Relaxed structures: Pm-3m YZn(100) on Pm-3m SrTiO3(100)

5 cells of YZn(100) on 4 of SrTiO3(100), with [02-1] along [010]; the film is strained by −1.8% and −1.8% in the plane and +1.7% along its normal. The learned potential PET-MAD placed the film on the substrate, for up to three pairs of terminations. DFT then relaxed up to 6 Å on each side of the interface, with the rest of the substrate held and the rest of the film rigid, and the same atoms of each slab alone.

The interface (60 O, 20 Sr, 20 Ti, 20 Y and 20 Zn atoms), relaxed in r2SCAN+rVV10:
140
Lattice="7.804 0 0 0 7.804 0 0 0 46.08" pbc="T T F"
O 1.948 1.948 6.892
O 5.85 1.948 6.892
O 1.948 5.85 6.892
O 5.85 5.85 6.892
Sr 0.004 0.002 7.101
Sr 3.906 0.002 7.101
Sr 0.004 3.904 7.101
Sr 3.906 3.904 7.101
O 3.901 1.949 8.838
O 7.803 1.949 8.838
Ti 1.952 1.952 8.792
Ti 5.854 1.952 8.792
O 1.95 3.9 8.837
O 5.852 3.9 8.837
Ti 1.952 5.854 8.792
O 3.901 5.851 8.838
Ti 5.854 5.854 8.792
O 7.803 5.851 8.838
O 1.95 7.802 8.837
O 5.852 7.802 8.837
Sr 0.002 0.001 10.846
Sr 3.904 0.001 10.846
O 1.95 1.949 10.804
O 5.852 1.949 10.804
Sr 0.002 3.903 10.846
Sr 3.904 3.903 10.846
O 1.95 5.851 10.804
O 5.852 5.851 10.804
O 1.951 0 12.739
O 5.853 0 12.739
O 0 1.951 12.739
Ti 1.951 1.951 12.739
O 3.902 1.951 12.739
Ti 5.853 1.951 12.739
O 1.951 3.902 12.739
O 5.853 3.902 12.739
O 0 5.853 12.739
Ti 1.951 5.853 12.739
O 3.902 5.853 12.739
Ti 5.853 5.853 12.739
Sr 0 0 14.69
Sr 3.902 0 14.69
O 1.951 1.951 14.69
O 5.853 1.951 14.69
Sr 0 3.902 14.69
Sr 3.902 3.902 14.69
O 1.951 5.853 14.69
O 5.853 5.853 14.69
O 1.951 0 16.641
O 5.853 0 16.641
O 0 1.951 16.641
Ti 1.951 1.951 16.641
O 3.902 1.951 16.641
Ti 5.853 1.951 16.641
O 1.951 3.902 16.641
O 5.853 3.902 16.641
O 0 5.853 16.641
Ti 1.951 5.853 16.641
O 3.902 5.853 16.641
Ti 5.853 5.853 16.641
Sr 0 0 18.592
Sr 3.902 0 18.592
O 1.951 1.951 18.592
O 5.853 1.951 18.592
Sr 0 3.902 18.592
Sr 3.902 3.902 18.592
O 1.951 5.853 18.592
O 5.853 5.853 18.592
O 1.946 0.001 20.545
Ti 1.959 1.944 20.509
Ti 5.847 1.944 20.51
Ti 1.957 5.859 20.511
Ti 5.851 5.857 20.509
O 0.001 1.957 20.617
O 3.904 1.954 20.553
O 1.948 3.902 20.615
O 5.858 3.901 20.621
O 0.001 5.845 20.61
O 3.904 5.848 20.565
O 5.859 7.803 20.557
Sr 0.01 3.893 22.332
Sr 3.896 7.802 22.347
Sr 0.013 0.002 22.358
Sr 3.898 3.898 22.364
O 2.024 1.879 22.563
O 5.782 1.877 22.581
O 2.003 5.939 22.569
O 5.808 5.923 22.582
Ti 1.952 1.946 24.465
Ti 5.838 1.924 24.474
O 7.801 1.883 24.518
O 1.981 3.902 24.463
O 5.789 3.897 24.53
Ti 1.959 5.846 24.466
Ti 5.844 5.858 24.46
O 0.002 5.922 24.57
O 1.981 0.003 24.791
O 3.893 1.904 24.818
O 3.905 5.869 24.784
O 5.8 7.793 24.854
Y 7.771 3.922 25.867
Y 0.008 0.003 26.117
Y 3.938 3.882 26.115
Y 3.857 7.764 26.193
Zn 6.184 2.142 27.632
Zn 1.856 5.488 27.584
Zn 6.106 5.569 27.989
Y 1.546 2.616 28.288
Zn 1.662 7.613 28.671
Zn 4.191 1.206 28.787
Y 6.863 0.297 30.08
Y 3.796 6.345 30.132
Y 5.303 3.409 30.251
Y 0.551 5.014 30.343
Y 2.228 1.679 30.854
Zn 4.533 0.991 32.15
Zn 7.655 2.552 32.15
Zn 2.972 4.112 32.15
Zn 6.094 5.673 32.15
Zn 1.411 7.234 32.15
Y 6.874 0.21 33.957
Y 2.192 1.771 33.957
Y 5.313 3.332 33.957
Y 0.631 4.893 33.957
Y 3.753 6.454 33.957
Zn 4.536 0.992 35.757
Zn 7.658 2.553 35.757
Zn 2.975 4.114 35.757
Zn 6.097 5.674 35.757
Zn 1.415 7.235 35.757
Y 6.873 0.205 37.572
Y 2.191 1.766 37.572
Y 5.313 3.327 37.572
Y 0.63 4.888 37.572
Y 3.752 6.449 37.572
Zn 4.534 0.987 39.237
Zn 7.656 2.548 39.237
Zn 2.974 4.109 39.237
Zn 6.095 5.67 39.237
Zn 1.413 7.231 39.237

The strained slab of Pm-3m YZn(100) alone (20 Y and 20 Zn atoms), relaxed in r2SCAN+rVV10:
40
Lattice="7.804 0 0 0 7.804 0 0 0 25.6" pbc="T T F"
Y 6.896 0.22 6.686
Y 2.213 1.78 6.686
Y 5.335 3.341 6.686
Y 0.652 4.902 6.686
Y 3.774 6.463 6.686
Zn 4.554 1 8.325
Zn 7.676 2.561 8.325
Zn 2.994 4.122 8.325
Zn 6.115 5.682 8.325
Zn 1.433 7.243 8.325
Y 6.896 0.22 10.154
Y 2.213 1.781 10.154
Y 5.335 3.341 10.154
Y 0.652 4.902 10.154
Y 3.774 6.463 10.154
Zn 4.554 1 11.92
Zn 7.676 2.561 11.92
Zn 2.993 4.122 11.92
Zn 6.115 5.683 11.92
Zn 1.433 7.244 11.92
Y 6.896 0.22 13.727
Y 2.213 1.781 13.727
Y 5.335 3.342 13.727
Y 0.652 4.902 13.727
Y 3.774 6.463 13.727
Zn 4.557 1.002 15.527
Zn 7.679 2.562 15.527
Zn 2.997 4.123 15.527
Zn 6.118 5.684 15.527
Zn 1.436 7.245 15.527
Y 6.895 0.215 17.342
Y 2.212 1.776 17.342
Y 5.334 3.337 17.342
Y 0.652 4.897 17.342
Y 3.773 6.458 17.342
Zn 4.556 0.997 19.007
Zn 7.677 2.558 19.007
Zn 2.995 4.119 19.007
Zn 6.117 5.679 19.007
Zn 1.434 7.24 19.007
